Relaxed crystal structures

BaPd(IO3)4 (P1), relaxed in PBE:
{"group": "P1", "cell": {"a": 6.064, "b": 7.55, "c": 8.209, "alpha": 105.15, "beta": 95.34, "gamma": 112.74}, "sites": [["Ba", "1a", 0, 0, 0], ["Pd", "1a", 0.2312, 1.0005, 0.4672], ["I", "1a", 0.3094, 0.7097, 0.693], ["I", "1a", 0.2982, 0.6361, 0.1719], ["I", "1a", 0.6077, 0.3481, 0.8428], ["I", "1a", 0.686, 0.298, 0.3331], ["O", "1a", 0.0274, 0.3914, 0.0809], ["O", "1a", 0.0972, 0.802, 0.5968], ["O", "1a", 0.11, 0.7826, 0.2351], ["O", "1a", 0.1863, 0.7188, 0.89], ["O", "1a", 0.3037, 0.225, 0.6877], ["O", "1a", 0.3485, 0.1979, 0.3343], ["O", "1a", 0.4083, 0.628, 0.3828], ["O", "1a", 0.4747, 0.3008, 0.0287], ["O", "1a", 0.5898, 0.9472, 0.7721], ["O", "1a", 0.6351, 0.6068, 0.8834], ["O", "1a", 0.7055, 0.0604, 0.2298], ["O", "1a", 0.8169, 0.3506, 0.5596]]}

NaCa2IO6 (P21/c), relaxed in PBE:
{"group": "P2_1/n", "cell": {"a": 5.588, "b": 5.867, "c": 8.088, "beta": 91.14}, "sites": [["I", "2a", 0, 0, 0], ["Na", "2d", 0, 0, 0.5], ["Ca", "4e", 0.5195, 0.9438, 0.2408], ["O", "4e", 0.1198, 0.0658, 0.2175], ["O", "4e", 0.7228, 0.1761, 0.045], ["O", "4e", 0.1636, 0.2636, 0.92]]}

NaBa2IO6 (P21), relaxed in PBE:
{"group": "P2_1", "cell": {"a": 5.981, "b": 6.348, "c": 8.82, "beta": 90.13}, "sites": [["I", "2a", 0.7335, 0, 0.7513], ["Ba", "2a", 0.7478, 0.0147, 0.2903], ["Ba", "2a", 0.2535, 0.9737, 1.003], ["Na", "2a", 0.2411, 0.0395, 0.5457], ["O", "2a", 0.8214, 0.0571, 0.9594], ["O", "2a", 0.6262, 0.9213, 0.5562], ["O", "2a", 0.4796, 0.1814, 0.782], ["O", "2a", 0.9916, 0.8255, 0.7308], ["O", "2a", 0.9033, 0.2351, 0.6768], ["O", "2a", 0.558, 0.7689, 0.8293]]}

Na2LaIO6 (P21), relaxed in PBE:
{"group": "P2_1", "cell": {"a": 5.737, "b": 5.873, "c": 8.279, "beta": 90.54}, "sites": [["I", "2a", 0.7484, 0, 0.7515], ["Na", "2a", 0.7503, -0.0049, 0.2799], ["La", "2a", 0.2576, 0.9488, 1.0006], ["Na", "2a", 0.2445, 0.0286, 0.506], ["O", "2a", 0.8397, 0.0336, 0.983], ["O", "2a", 0.6513, 0.9487, 0.5419], ["O", "2a", 0.4811, 0.1831, 0.8114], ["O", "2a", 0.0259, 0.8301, 0.7322], ["O", "2a", 0.9023, 0.2794, 0.7141], ["O", "2a", 0.565, 0.7415, 0.8245]]}

LiCa2IO6 (R-3), relaxed in PBE:
{"group": "R-3", "cell": {"a": 5.607, "c": 13.39}, "sites": [["Li", "3a", 0, 0, 0], ["Ca", "6c", 0, 0, 0.2555], ["I", "3b", 0, 0, 0.5], ["O", "18f", 0.028, 0.4313, 0.2486]]}

LiMg2IO6 (R3), relaxed in PBE:
{"group": "R3", "cell": {"a": 5.211, "c": 14.346}, "sites": [["I", "3a", 0, 0, 0], ["Li", "3a", 0, 0, 0.5456], ["Mg", "3a", 0, 0, 0.3136], ["Mg", "3a", 0, 0, 0.7997], ["O", "9b", 0.0195, 0.3196, 0.0694], ["O", "9b", 0.0078, -0.283, -0.0842]]}

Mg(IO3)2 (P21), relaxed in PBE:
{"group": "P2_1", "cell": {"a": 10.927, "b": 5.468, "c": 5.559, "beta": 120.24}, "sites": [["Mg", "2a", 0.7464, 0.085, 0.0164], ["I", "2a", 0.9368, 0.0077, 0.7025], ["I", "2a", 0.3978, -0.0251, 0.6209], ["O", "2a", 0.8787, 0.8626, 0.3631], ["O", "2a", 0.0844, 0.8032, 0.9269], ["O", "2a", 0.8056, 0.8716, 0.777], ["O", "2a", 0.3991, 0.794, 0.343], ["O", "2a", 0.5669, 0.8755, 0.916], ["O", "2a", 0.2739, 0.7925, 0.6801]]}

Ca(IO3)2 (P21), relaxed in PBE:
{"group": "P2_1", "cell": {"a": 11.695, "b": 5.566, "c": 5.974, "beta": 119.7}, "sites": [["Ca", "2a", 0.7442, 0.097, 0.0227], ["I", "2a", 0.9352, 0.0084, 0.7054], ["I", "2a", 0.3949, 0.9856, 0.6106], ["O", "2a", 0.8865, 0.8688, 0.3927], ["O", "2a", 0.0758, 0.8207, 0.9201], ["O", "2a", 0.812, 0.8753, 0.7727], ["O", "2a", 0.4002, 0.8194, 0.3517], ["O", "2a", 0.548, 0.8851, 0.8881], ["O", "2a", 0.2744, 0.8093, 0.6527]]}

Sr(IO3)2 (P21), relaxed in PBE:
{"group": "P2_1", "cell": {"a": 11.951, "b": 5.79, "c": 6.257, "beta": 119.19}, "sites": [["Sr", "2a", 0.7401, 0.103, 0.038], ["I", "2a", 0.9341, 0.0018, 0.7159], ["I", "2a", 0.3872, 0.9868, 0.5835], ["O", "2a", 0.8843, 0.8719, 0.4159], ["O", "2a", 0.072, 0.822, 0.9151], ["O", "2a", 0.8148, 0.8782, 0.7859], ["O", "2a", 0.4033, 0.828, 0.3477], ["O", "2a", 0.531, 0.8967, 0.86], ["O", "2a", 0.2668, 0.8153, 0.6137]]}
